Relaxed structures from a DFT study of these cases:
- tricarbonyl(trimethylenemethane)ruthenium adsorbed on a full inhibitor layer of butylphosphonic acid (bound by BuPO3H2 + OH* → PC4H10O3* + H2O; 1.4 per nm²) on amorphous WO3 with 4.1 OH per nm² (a model of tungsten's native oxide)
- the reaction O-H* + Ru(tmm)(CO)3 → O-Ru(CO)3(tmm·H)* (Ru(tmm)(CO)3 = tricarbonyl(trimethylenemethane)ruthenium) at a full inhibitor layer of butylphosphonic acid (bound by BuPO3H2 + OH* → PC4H10O3* + H2O; 1.4 per nm²) on amorphous WO3 with 4.1 OH per nm² (a model of tungsten's native oxide)
- the reaction Ru(tmm)(CO)3 → Ru(tmm)(CO)2* + CO (Ru(tmm)(CO)3 = tricarbonyl(trimethylenemethane)ruthenium) at a full inhibitor layer of butylphosphonic acid (bound by BuPO3H2 + OH* → PC4H10O3* + H2O; 1.4 per nm²) on amorphous WO3 with 4.1 OH per nm² (a model of tungsten's native oxide)
- the reaction [C4H10O3P]* + Ru(tmm)(CO)3 → [C4H10O3P]Ru(tmm)(CO)2* + CO (Ru(tmm)(CO)3 = tricarbonyl(trimethylenemethane)ruthenium) at a full inhibitor layer of butylphosphonic acid (bound by BuPO3H2 + OH* → PC4H10O3* + H2O; 1.4 per nm²) on amorphous WO3 with 4.1 OH per nm² (a model of tungsten's native oxide)
- tricarbonyl(trimethylenemethane)ruthenium adsorbed on a full inhibitor layer of butylphosphonic acid (bound by BuPO3H2 + OH* → PC4H10O3* + H2O; 1.4 per nm²), less one molecule per cell, on amorphous WO3 with 4.1 OH per nm² (a model of tungsten's native oxide)
- the reaction O-H* + Ru(tmm)(CO)3 → O-Ru(CO)3(tmm·H)* (Ru(tmm)(CO)3 = tricarbonyl(trimethylenemethane)ruthenium) at a full inhibitor layer of butylphosphonic acid (bound by BuPO3H2 + OH* → PC4H10O3* + H2O; 1.4 per nm²), less one molecule per cell, on amorphous WO3 with 4.1 OH per nm² (a model of tungsten's native oxide)
- the reaction Ru(tmm)(CO)3 → Ru(tmm)(CO)2* + CO (Ru(tmm)(CO)3 = tricarbonyl(trimethylenemethane)ruthenium) at a full inhibitor layer of butylphosphonic acid (bound by BuPO3H2 + OH* → PC4H10O3* + H2O; 1.4 per nm²), less one molecule per cell, on amorphous WO3 with 4.1 OH per nm² (a model of tungsten's native oxide)
- the reaction [C4H10O3P]* + Ru(tmm)(CO)3 → [C4H10O3P]Ru(tmm)(CO)2* + CO (Ru(tmm)(CO)3 = tricarbonyl(trimethylenemethane)ruthenium) at a full inhibitor layer of butylphosphonic acid (bound by BuPO3H2 + OH* → PC4H10O3* + H2O; 1.4 per nm²), less one molecule per cell, on amorphous WO3 with 4.1 OH per nm² (a model of tungsten's native oxide)

They can include metastable forms and reference structures, such as a clean host or a free molecule. Learned potentials proposed many of the starting structures, and made any amorphous part.

A slab (C15H30O82P2RuW24), relaxed in r2SCAN+rVV10 with the first 41 atoms held:
154
Lattice="13 0 0 -6.5 11.2583 0 0 0 30" pbc="T T F"
O 9.265 6.312 6
O 4.03 7.802 6.834
O 5.083 1.396 6.901
O 6.802 7.093 6.995
W 8.525 6.497 7.505
O 9.619 2.319 7.848
W 5.19 7.299 7.954
O -4.59 11.031 8.09
O 8.461 4.839 8.161
O -3.351 7.589 8.39
W 5.209 1.922 8.495
O -0.436 8.037 8.541
O 4.078 3.421 8.591
O 6.772 2.964 8.651
O 0 2.267 8.779
O 4.562 5.848 8.786
O 1.914 5.646 9.039
W 8.707 3.062 9.056
O 5.324 8.605 9.173
O 6.236 0.538 9.312
O -2.498 9.727 9.434
O 3.776 1.086 9.534
O 7.17 6.813 9.628
W -1.751 8.041 9.59
W 3.143 4.679 9.686
W -3.952 10.958 9.659
O -5.116 9.355 10.006
O -2.032 6.262 10.066
O 8.383 1.628 10.191
O 9.856 3.882 10.182
O 2.038 3.284 10.321
W 0.402 2.379 10.408
O 1.269 0.734 10.642
W 6.707 8.163 10.662
O -0.513 4.042 10.75
W 7.045 0.512 11.014
O 11.819 1.503 11.228
O 2.555 7.682 11.188
O 1.342 10.29 11.179
O 3.686 5.254 11.291
O -0.996 8.367 11.286
O 5.686 9.831 11.313
W -1.928 4.964 11.42
O 5.262 7.307 11.642
O 5.388 0.194 11.751
O -3.491 10.373 11.769
O 9.245 5.735 11.98
O 7.74 7.878 12.198
W 5.113 11.234 12.209
W 3.571 7.038 12.376
O 7.268 1.7 12.514
O -1.008 6.089 12.453
O 3.238 1.668 12.572
O 3.457 10.978 12.711
O 0.636 2.677 12.771
O 10.541 3.709 12.752
W 3.874 0.137 12.933
W -0.705 8.185 13.213
W 8.778 6.797 13.347
O -2.706 7.714 13.332
O 1.031 8.78 13.298
O 2.302 6.055 13.491
O 3.591 8.458 13.581
O -1.376 9.727 13.66
O 6.088 11.228 13.671
O 7.235 5.905 14.021
O 4.604 5.853 14.065
O 5.296 0.979 14.197
W 6.808 1.903 14.315
O 6.13 3.507 14.326
O 7.953 0.042 14.402
O 2.627 3.533 14.389
W 2.38 9.79 14.396
W 0.77 3.142 14.452
O 9.683 5.435 14.527
O -3.718 10.925 14.51
O 8.658 2.843 14.576
W 10.223 3.69 14.612
O -0.801 4.058 14.618
O 10.976 1.81 14.777
O -0.552 7.351 14.838
O -4.701 8.164 14.878
W 3.002 5.278 15.082
O 0.514 1.691 15.442
W 6.042 5.514 15.392
O 3.959 10.48 15.354
H -0.864 6.692 15.512
W -4.622 9.787 15.609
W 11.788 0.453 15.685
O 1.249 4.648 15.845
O 1.753 9.066 15.838
O 4.394 4.665 16.118
O 2.73 6.729 16.148
O 6.717 10.396 16.059
O 6.033 6.992 16.227
H 2.158 7.528 16.239
O 6.89 1.681 16.262
H 0.504 5.163 16.298
H 0.313 9.962 16.448
O 10.384 3.871 16.537
O -0.472 10.544 16.533
O 7.098 4.553 16.599
H 4.139 1.331 16.702
H 7.179 3.585 16.65
O -0.842 5.709 16.887
O -3.731 9.656 17.048
P 6.293 0.63 17.307
O 11.524 0.97 17.292
H 8.854 6.259 17.356
P -1.696 4.665 17.545
H 2.694 3.044 17.627
C 4.643 1.207 17.669
H -2.858 7.328 17.911
H 5.185 3.279 17.996
H 0.36 8.366 18.009
H -1.08 2.638 18.061
H 4.137 0.391 18.192
O -0.781 3.561 18.195
C -3.568 6.563 18.235
C 4.301 8.757 18.219
O 7.246 0.517 18.439
C 4.588 2.501 18.481
C 3.152 2.998 18.623
O 5.314 9.087 18.585
H 3.613 5.114 18.714
H -1.775 9.428 18.655
C -2.776 5.363 18.77
H 6.712 6.033 18.773
H 8.111 8.106 18.895
H 9.571 4.56 19.124
C 0.636 8.33 19.058
H 2.57 2.264 19.19
C 3.063 4.363 19.289
C 8.492 7.157 19.283
H 1.512 7.74 19.3
H 2.026 4.695 19.369
H 5.029 2.333 19.468
H -2.139 5.667 19.608
C 7.319 6.259 19.653
C -1.46 9.374 19.691
C -0.391 8.49 20.032
H 7.643 5.31 20.086
Ru 0.542 10.333 20.136
H -3.926 7.407 20.177
H 3.487 4.338 20.295
H 6.676 6.746 20.387
H -2.224 9.578 20.433
C 2.358 10.484 20.61
O 3.454 10.493 20.962
C 6.445 0.368 21.361
C 0.092 8.633 21.382
H 0.958 8.056 21.684
O 6.048 1.083 22.172
H -0.626 8.836 22.169

A slab (C11H21O80PRuW24), relaxed in r2SCAN+rVV10 with the first 41 atoms held:
138
Lattice="13 0 0 -6.5 11.2583 0 0 0 30" pbc="T T F"
O 9.265 6.312 6
O 4.03 7.802 6.834
O 5.083 1.396 6.901
O 6.802 7.093 6.995
W 8.525 6.497 7.505
O 9.619 2.319 7.848
W 5.19 7.299 7.954
O -4.59 11.031 8.09
O 8.461 4.839 8.161
O -3.351 7.589 8.39
W 5.209 1.922 8.495
O -0.436 8.037 8.541
O 4.078 3.421 8.591
O 6.772 2.964 8.651
O 0 2.267 8.779
O 4.562 5.848 8.786
O 1.914 5.646 9.039
W 8.707 3.062 9.056
O 5.324 8.605 9.173
O 6.236 0.538 9.312
O -2.498 9.727 9.434
O 3.776 1.086 9.534
O 7.17 6.813 9.628
W -1.751 8.041 9.59
W 3.143 4.679 9.686
W -3.952 10.958 9.659
O -5.116 9.355 10.006
O -2.032 6.262 10.066
O 8.383 1.628 10.191
O 9.856 3.882 10.182
O 2.038 3.284 10.321
W 0.402 2.379 10.408
O 1.269 0.734 10.642
W 6.707 8.163 10.662
O -0.513 4.042 10.75
W 7.045 0.512 11.014
O 11.819 1.503 11.228
O 2.555 7.682 11.188
O 1.342 10.29 11.179
O 3.686 5.254 11.291
O -0.996 8.367 11.286
O 5.677 9.831 11.313
W -1.927 4.963 11.418
O 5.26 7.308 11.641
O 5.385 0.17 11.743
O -3.495 10.372 11.757
O 9.24 5.719 11.973
O 7.737 7.863 12.192
W 5.1 11.233 12.21
O -1.01 6.094 12.448
W 3.571 7.047 12.383
O 7.263 1.661 12.531
O 3.257 1.668 12.565
O 10.573 3.701 12.733
O 3.445 10.991 12.712
O 0.646 2.666 12.761
W 3.878 0.13 12.924
W -0.72 8.171 13.213
W 8.771 6.775 13.342
O -2.718 7.704 13.324
O 1.015 8.784 13.309
O 2.3 6.064 13.497
O 3.58 8.469 13.577
O -1.394 9.709 13.676
O 6.074 11.213 13.675
O 7.24 5.868 14.019
O 4.604 5.85 14.071
O 5.28 0.935 14.229
W 6.782 1.882 14.34
W 0.776 3.127 14.446
O 2.632 3.533 14.377
O 6.092 3.482 14.36
W 2.347 9.778 14.414
O 7.936 0.049 14.469
O 8.661 2.874 14.47
O 9.705 5.436 14.521
O -3.758 10.901 14.471
W 10.222 3.682 14.591
O -0.79 4.043 14.612
O 10.963 1.801 14.775
O -0.559 7.32 14.827
O 8.264 8.144 14.851
W 2.999 5.272 15.079
O 0.506 1.672 15.429
W 6.046 5.508 15.404
O 3.949 10.483 15.357
H -0.875 6.656 15.491
W -4.648 9.768 15.577
W 11.779 0.444 15.681
O 1.773 9.03 15.844
O 1.254 4.616 15.854
O 4.387 4.687 16.138
O 6.704 10.382 16.071
O 7.016 1.813 16.248
O 2.698 6.709 16.165
O 6.055 6.994 16.224
H 2.113 7.507 16.185
H 0.51 5.122 16.31
O 10.357 3.832 16.524
O 7.084 4.542 16.609
H 7.477 1.087 16.681
H 4.218 2.436 16.728
H 7.15 3.563 16.665
H 3.491 0.751 16.753
O -0.867 5.663 16.903
O -3.723 9.625 16.996
C 3.586 1.716 17.231
O 11.515 0.969 17.293
H 8.832 6.303 17.318
P -1.745 4.631 17.546
H -2.844 7.321 17.882
H -1.109 2.599 18.025
C 2.535 2.19 18.078
C -3.584 6.584 18.201
O -0.877 3.524 18.254
H 1.693 0.207 18.389
H 3.46 4.137 18.351
C -2.854 5.346 18.738
C 1.85 1.184 18.829
C 2.841 3.379 18.813
H 6.752 5.992 18.82
H 8.089 8.137 18.812
H 9.449 4.559 19.04
C 8.491 7.215 19.241
O 6.792 2.743 19.278
Ru 3.987 1.545 19.422
C 5.74 2.293 19.362
O -1.669 9.861 19.429
C -1.973 10.964 19.434
H 1.129 1.496 19.575
H 2.132 3.721 19.557
H -2.248 5.604 19.614
C 7.341 6.318 19.68
H -3.914 7.519 20.109
H 7.69 5.423 20.199
H 6.675 6.848 20.363
C 3.7 1.711 21.308
O 3.497 1.833 22.427

A slab (C11H21O80PRuW24), relaxed in r2SCAN+rVV10 with the first 41 atoms held:
138
Lattice="13 0 0 -6.5 11.2583 0 0 0 30" pbc="T T F"
O 9.265 6.312 6
O 4.03 7.802 6.834
O 5.083 1.396 6.901
O 6.802 7.093 6.995
W 8.525 6.497 7.505
O 9.619 2.319 7.848
W 5.19 7.299 7.954
O -4.59 11.031 8.09
O 8.461 4.839 8.161
O -3.351 7.589 8.39
W 5.209 1.922 8.495
O -0.436 8.037 8.541
O 4.078 3.421 8.591
O 6.772 2.964 8.651
O 0 2.267 8.779
O 4.562 5.848 8.786
O 1.914 5.646 9.039
W 8.707 3.062 9.056
O 5.324 8.605 9.173
O 6.236 0.538 9.312
O -2.498 9.727 9.434
O 3.776 1.086 9.534
O 7.17 6.813 9.628
W -1.751 8.041 9.59
W 3.143 4.679 9.686
W -3.952 10.958 9.659
O -5.116 9.355 10.006
O -2.032 6.262 10.066
O 8.383 1.628 10.191
O 9.856 3.882 10.182
O 2.038 3.284 10.321
W 0.402 2.379 10.408
O 1.269 0.734 10.642
W 6.707 8.163 10.662
O -0.513 4.042 10.75
W 7.045 0.512 11.014
O 11.819 1.503 11.228
O 2.555 7.682 11.188
O 1.342 10.29 11.179
O 3.686 5.254 11.291
O -0.996 8.367 11.286
O 5.683 9.834 11.315
W -1.927 4.964 11.418
O 5.26 7.309 11.641
O 5.388 0.174 11.748
O -3.494 10.376 11.766
O 9.243 5.721 11.98
O 7.74 7.86 12.188
W 5.112 11.235 12.216
O -1.01 6.096 12.448
W 3.57 7.046 12.382
O 7.271 1.668 12.526
O 3.26 1.671 12.572
O 10.58 3.701 12.732
O 3.456 10.99 12.713
O 0.63 2.653 12.762
W 3.879 0.133 12.933
W -0.714 8.168 13.214
W 8.768 6.78 13.347
O -2.717 7.702 13.338
O 1.019 8.782 13.316
O 2.295 6.066 13.489
O 3.583 8.469 13.578
O -1.389 9.706 13.673
O 6.088 11.21 13.681
O 7.242 5.875 14.035
O 4.601 5.851 14.069
O 5.292 0.935 14.232
W 6.793 1.884 14.331
O 6.1 3.482 14.347
W 0.769 3.131 14.44
O 2.614 3.545 14.351
W 2.357 9.78 14.415
O 7.947 0.051 14.459
O 8.673 2.867 14.463
O 9.705 5.433 14.525
O -3.731 10.917 14.496
W 10.229 3.684 14.589
O -0.782 4.069 14.612
O 10.986 1.807 14.767
O -0.553 7.315 14.831
O 8.246 8.174 14.831
W 2.995 5.276 15.076
O 0.518 1.683 15.44
W 6.036 5.494 15.407
O 3.962 10.489 15.355
H -0.871 6.651 15.491
W -4.633 9.78 15.593
W 11.791 0.447 15.686
O 1.272 4.591 15.893
O 1.783 9.042 15.852
O 4.375 4.661 16.119
O 2.696 6.719 16.143
O 6.722 10.404 16.097
O 7.042 1.813 16.239
O 6.041 6.97 16.244
H 2.125 7.528 16.189
H 0.535 5.103 16.346
O 10.356 3.822 16.522
H 7.133 3.537 16.642
O 7.067 4.518 16.612
H 7.609 1.162 16.665
H 3.208 2.364 16.68
H 4.572 1.154 16.905
O -0.876 5.655 16.932
O -3.704 9.57 16.998
O 11.504 0.978 17.292
C 3.723 1.673 17.335
H 8.79 6.25 17.31
P -1.762 4.621 17.556
H -2.919 7.292 17.896
H -1.156 2.586 18.047
C -3.646 6.536 18.203
O -0.902 3.509 18.269
C 3.004 1.059 18.405
H 1.456 2.58 18.398
C -2.895 5.313 18.74
H 6.693 5.887 18.778
H 7.981 8.055 18.803
O 3.659 5.501 18.918
H -1.859 10.991 18.91
C 2.005 1.879 19.014
H 9.421 4.509 19.029
C 3.86 4.386 19.066
O 7.176 2.508 19.188
C 8.399 7.14 19.232
C 3.808 0.297 19.31
C 6.031 2.524 19.276
Ru 4.129 2.512 19.388
H -2.304 5.575 19.624
C 7.263 6.214 19.649
H 1.495 1.515 19.897
H -4.027 7.45 20.113
H 7.628 5.323 20.164
H -3.155 11.152 20.202
H 6.576 6.722 20.328
C 4.014 2.658 21.288
O 3.919 2.703 22.427

A slab (C11H21O80PRuW24), relaxed in r2SCAN+rVV10 with the first 41 atoms held:
138
Lattice="13 0 0 -6.5 11.2583 0 0 0 30" pbc="T T F"
O 9.265 6.312 6
O 4.03 7.802 6.834
O 5.083 1.396 6.901
O 6.802 7.093 6.995
W 8.525 6.497 7.505
O 9.619 2.319 7.848
W 5.19 7.299 7.954
O -4.59 11.031 8.09
O 8.461 4.839 8.161
O -3.351 7.589 8.39
W 5.209 1.922 8.495
O -0.436 8.037 8.541
O 4.078 3.421 8.591
O 6.772 2.964 8.651
O 0 2.267 8.779
O 4.562 5.848 8.786
O 1.914 5.646 9.039
W 8.707 3.062 9.056
O 5.324 8.605 9.173
O 6.236 0.538 9.312
O -2.498 9.727 9.434
O 3.776 1.086 9.534
O 7.17 6.813 9.628
W -1.751 8.041 9.59
W 3.143 4.679 9.686
W -3.952 10.958 9.659
O -5.116 9.355 10.006
O -2.032 6.262 10.066
O 8.383 1.628 10.191
O 9.856 3.882 10.182
O 2.038 3.284 10.321
W 0.402 2.379 10.408
O 1.269 0.734 10.642
W 6.707 8.163 10.662
O -0.513 4.042 10.75
W 7.045 0.512 11.014
O 11.819 1.503 11.228
O 2.555 7.682 11.188
O 1.342 10.29 11.179
O 3.686 5.254 11.291
O -0.996 8.367 11.286
O 5.678 9.831 11.314
W -1.927 4.963 11.418
O 5.259 7.308 11.641
O 5.384 0.171 11.743
O -3.495 10.374 11.756
O 9.241 5.717 11.971
O 7.737 7.861 12.191
W 5.101 11.234 12.212
O -1.009 6.094 12.448
W 3.571 7.046 12.381
O 7.262 1.659 12.534
O 3.257 1.672 12.566
O 10.574 3.7 12.734
O 3.446 10.99 12.713
O 0.642 2.67 12.768
W 3.877 0.133 12.922
W -0.723 8.169 13.215
W 8.77 6.772 13.341
O -2.72 7.702 13.322
O 1.014 8.783 13.314
O 2.296 6.062 13.495
O 3.579 8.466 13.579
O -1.397 9.708 13.673
O 6.075 11.213 13.676
O 7.235 5.865 14.011
O 4.599 5.84 14.06
O 5.279 0.933 14.231
W 6.782 1.881 14.344
O 2.628 3.529 14.392
O 6.093 3.481 14.367
W 2.345 9.775 14.416
O 7.937 0.048 14.473
O 8.66 2.869 14.469
W 0.772 3.128 14.452
O 9.699 5.433 14.519
O -3.762 10.899 14.463
W 10.22 3.679 14.591
O -0.797 4.042 14.621
O 10.961 1.798 14.785
O -0.567 7.32 14.829
O 8.263 8.139 14.848
W 2.998 5.275 15.077
O 0.504 1.673 15.433
W 6.041 5.512 15.398
O 3.954 10.476 15.357
H -0.89 6.672 15.508
W -4.639 9.763 15.575
W 11.782 0.436 15.683
O 1.244 4.633 15.848
O 1.775 9.029 15.85
O 4.388 4.689 16.135
O 6.716 10.382 16.077
O 2.705 6.712 16.163
O 6.032 7.01 16.194
H 2.123 7.513 16.185
O 7.017 1.813 16.252
H 0.508 5.146 16.296
O 10.345 3.837 16.526
O 7.085 4.566 16.616
H 7.478 1.085 16.681
H 4.218 2.431 16.733
H 7.157 3.589 16.674
H 3.507 0.738 16.759
O -0.904 5.695 16.905
O -3.69 9.618 16.978
C 3.585 1.708 17.23
O 11.516 0.954 17.297
P -1.727 4.613 17.537
H 8.847 6.261 17.496
H -1.053 2.578 17.966
C 2.516 2.179 18.057
O -0.784 3.506 18.145
H 3.42 4.135 18.331
H -2.964 7.296 18.281
H 7.025 7.966 18.311
H 1.682 0.191 18.369
C -3.628 6.442 18.44
C 1.827 1.172 18.804
C 2.8 3.375 18.788
C -2.798 5.213 18.823
H 9.554 4.375 19.105
H -4.775 8.899 19.215
O 6.735 2.804 19.307
C 7.562 8.033 19.26
Ru 3.951 1.557 19.429
C 5.693 2.33 19.385
H 1.092 1.483 19.537
H 2.075 3.717 19.517
C 8.352 6.76 19.53
O -1.694 9.876 19.487
C -1.998 10.979 19.47
H 7.668 5.91 19.627
H -2.16 5.43 19.685
H 6.825 8.21 20.045
H 8.875 6.848 20.49
C 3.631 1.738 21.308
O 3.409 1.871 22.422

A slab (C11H21O80PRuW24), relaxed in r2SCAN+rVV10 with the first 41 atoms held:
138
Lattice="13 0 0 -6.5 11.2583 0 0 0 30" pbc="T T F"
O 9.265 6.312 6
O 4.03 7.802 6.834
O 5.083 1.396 6.901
O 6.802 7.093 6.995
W 8.525 6.497 7.505
O 9.619 2.319 7.848
W 5.19 7.299 7.954
O -4.59 11.031 8.09
O 8.461 4.839 8.161
O -3.351 7.589 8.39
W 5.209 1.922 8.495
O -0.436 8.037 8.541
O 4.078 3.421 8.591
O 6.772 2.964 8.651
O 0 2.267 8.779
O 4.562 5.848 8.786
O 1.914 5.646 9.039
W 8.707 3.062 9.056
O 5.324 8.605 9.173
O 6.236 0.538 9.312
O -2.498 9.727 9.434
O 3.776 1.086 9.534
O 7.17 6.813 9.628
W -1.751 8.041 9.59
W 3.143 4.679 9.686
W -3.952 10.958 9.659
O -5.116 9.355 10.006
O -2.032 6.262 10.066
O 8.383 1.628 10.191
O 9.856 3.882 10.182
O 2.038 3.284 10.321
W 0.402 2.379 10.408
O 1.269 0.734 10.642
W 6.707 8.163 10.662
O -0.513 4.042 10.75
W 7.045 0.512 11.014
O 11.819 1.503 11.228
O 2.555 7.682 11.188
O 1.342 10.29 11.179
O 3.686 5.254 11.291
O -0.996 8.367 11.286
O 5.67 9.826 11.312
W -1.933 4.959 11.408
O 5.27 7.297 11.634
O 5.361 0.157 11.717
O -3.51 10.353 11.768
O 9.243 5.732 11.982
O 7.74 7.882 12.211
W 5.094 11.233 12.202
O -1.01 6.084 12.432
W 3.576 7.051 12.379
O 7.272 1.594 12.54
O 3.231 1.658 12.54
O 0.623 2.647 12.729
O 10.541 3.695 12.736
O 3.441 11 12.721
W 3.886 0.136 12.902
W -0.694 8.162 13.198
W 8.782 6.798 13.346
O -2.696 7.702 13.331
O 1.043 8.778 13.301
O 2.303 6.088 13.5
O 3.618 8.481 13.56
O -1.365 9.694 13.679
O 6.07 11.226 13.664
O 7.258 5.892 14.041
O 4.605 5.853 14.07
O 5.252 0.942 14.213
O 2.612 3.549 14.288
O 6.114 3.509 14.262
W 6.767 1.884 14.403
W 0.772 3.124 14.406
W 2.358 9.773 14.403
O 7.922 0.012 14.486
O 9.704 5.435 14.524
O -3.728 10.903 14.493
O 8.661 2.858 14.553
W 10.222 3.687 14.583
O -0.777 4.063 14.584
O 10.978 1.82 14.784
O -0.499 7.26 14.774
O -4.664 8.145 14.919
W 2.998 5.255 15.066
O 0.527 1.67 15.4
W 6.04 5.461 15.376
O 3.961 10.505 15.364
H -0.809 6.622 15.465
W -4.619 9.79 15.605
W 11.799 0.451 15.665
O 1.834 8.994 15.844
O 1.286 4.562 15.867
O 6.706 10.369 16.032
O 4.372 4.612 16.096
O 6.831 1.757 16.225
O 2.704 6.672 16.18
H 2.172 7.514 16.152
H 0.563 5.095 16.322
O 6.058 6.906 16.271
H 6.996 3.447 16.543
O 10.424 3.881 16.525
O -0.962 9.29 16.52
O 7.02 4.434 16.598
O 3.148 1.986 16.815
O -0.78 5.694 16.899
C -0.856 10.367 16.861
C 4.168 1.596 17.131
O -3.746 9.737 17.071
O 11.586 0.979 17.29
H 8.805 6.114 17.26
H 9.079 1.545 17.436
P -1.674 4.67 17.531
H -2.966 7.307 17.662
Ru 5.783 0.782 17.803
H -1.036 2.636 17.986
H 8.49 3.135 17.961
C -3.619 6.54 18.086
C 8.731 2.127 18.286
O -0.839 3.555 18.271
H 1.856 10.78 18.538
H 7.927 8.021 18.587
C -2.754 5.442 18.718
H 6.784 5.803 18.8
C 7.557 0.063 19.031
C 7.594 1.471 18.994
H 9.561 2.181 18.999
C 4.76 0.012 19.146
C 8.421 7.183 19.086
H 6.493 3.302 19.197
H 9.637 4.661 19.177
C 6.48 2.239 19.408
H -2.109 5.854 19.502
C 7.361 6.23 19.623
H -4.004 7.617 19.912
H 0.584 10.796 19.853
O -2.373 10.801 19.973
H 7.799 5.408 20.196
H 5.9 1.948 20.275
H 6.668 6.751 20.285

A slab (C11H21O80PRuW24), relaxed in r2SCAN+rVV10 with the first 41 atoms held:
138
Lattice="13 0 0 -6.5 11.2583 0 0 0 30" pbc="T T F"
O 9.265 6.312 6
O 4.03 7.802 6.834
O 5.083 1.396 6.901
O 6.802 7.093 6.995
W 8.525 6.497 7.505
O 9.619 2.319 7.848
W 5.19 7.299 7.954
O -4.59 11.031 8.09
O 8.461 4.839 8.161
O -3.351 7.589 8.39
W 5.209 1.922 8.495
O -0.436 8.037 8.541
O 4.078 3.421 8.591
O 6.772 2.964 8.651
O 0 2.267 8.779
O 4.562 5.848 8.786
O 1.914 5.646 9.039
W 8.707 3.062 9.056
O 5.324 8.605 9.173
O 6.236 0.538 9.312
O -2.498 9.727 9.434
O 3.776 1.086 9.534
O 7.17 6.813 9.628
W -1.751 8.041 9.59
W 3.143 4.679 9.686
W -3.952 10.958 9.659
O -5.116 9.355 10.006
O -2.032 6.262 10.066
O 8.383 1.628 10.191
O 9.856 3.882 10.182
O 2.038 3.284 10.321
W 0.402 2.379 10.408
O 1.269 0.734 10.642
W 6.707 8.163 10.662
O -0.513 4.042 10.75
W 7.045 0.512 11.014
O 11.819 1.503 11.228
O 2.555 7.682 11.188
O 1.342 10.29 11.179
O 3.686 5.254 11.291
O -0.996 8.367 11.286
O 5.673 9.829 11.299
W -1.929 4.964 11.416
O 5.264 7.303 11.639
O 5.394 0.173 11.755
O -3.487 10.371 11.758
O 9.245 5.731 11.98
O 7.739 7.872 12.198
W 5.099 11.229 12.199
O -1.01 6.094 12.448
W 3.57 7.041 12.381
O 7.261 1.681 12.532
O 3.266 1.656 12.591
O 0.648 2.678 12.735
O 10.559 3.7 12.728
O 3.442 10.99 12.696
W 3.882 0.114 12.938
W -0.715 8.159 13.216
O -2.715 7.706 13.337
O 1.024 8.77 13.3
W 8.768 6.786 13.351
O 2.314 6.069 13.504
O 3.598 8.47 13.57
O -1.376 9.704 13.675
O 6.075 11.201 13.661
O 7.238 5.875 14.022
O 4.617 5.834 14.074
O 5.301 0.923 14.249
W 6.801 1.865 14.34
O 2.636 3.538 14.344
W 0.78 3.132 14.422
O 6.102 3.462 14.391
W 2.352 9.764 14.399
O 7.944 0.04 14.452
O 8.665 2.858 14.499
O 9.7 5.429 14.522
O -3.728 10.876 14.481
W 10.227 3.681 14.587
O -0.79 4.045 14.597
O 10.959 1.797 14.753
O -0.549 7.313 14.828
O 8.279 8.145 14.877
W 3.021 5.25 15.084
O 3.954 10.483 15.348
O 0.485 1.673 15.381
W 6.052 5.492 15.411
H -0.853 6.669 15.518
W -4.634 9.772 15.606
W 11.787 0.444 15.658
O 1.265 4.599 15.845
O 1.79 9.011 15.83
O 4.4 4.656 16.144
O 6.707 10.389 16.062
O 2.714 6.688 16.171
O 6.054 6.969 16.245
H 2.114 7.471 16.193
O 7.092 1.758 16.294
H 0.525 5.109 16.301
O 10.371 3.829 16.523
H 7.848 1.211 16.597
H 7.216 3.564 16.603
O 7.14 4.542 16.595
O 2.924 1.605 16.699
O -0.844 5.657 16.892
O -3.738 9.628 17.039
C 4.003 1.432 17.071
O 11.527 0.983 17.269
H 8.884 6.37 17.347
P -1.722 4.626 17.537
O -0.753 9.423 17.543
C -0.762 10.569 17.633
C 2.355 11.189 17.759
H -2.753 7.335 17.907
Ru 5.622 1.173 17.96
H -1.087 2.593 18.001
O -0.86 3.517 18.246
C -3.512 6.618 18.227
O 2.744 10.44 18.503
C -2.813 5.354 18.739
H 6.318 3.818 18.832
H 6.779 6.194 18.809
H -4.746 8.222 18.902
H 9.473 4.581 19.038
C 5.511 3.135 19.068
H 4.517 3.565 19.087
C 8.598 7.261 19.289
H 7.918 2.031 19.482
H -2.196 5.582 19.615
C 7.07 1.384 19.69
C 7.394 6.416 19.684
C 4.706 1.026 19.897
H 3.688 1.397 19.937
C 5.786 1.982 19.854
H 7.686 5.467 20.141
H 7.292 0.467 20.222
H -3.794 7.488 20.173
H 4.873 0.079 20.395
H 6.768 6.94 20.407
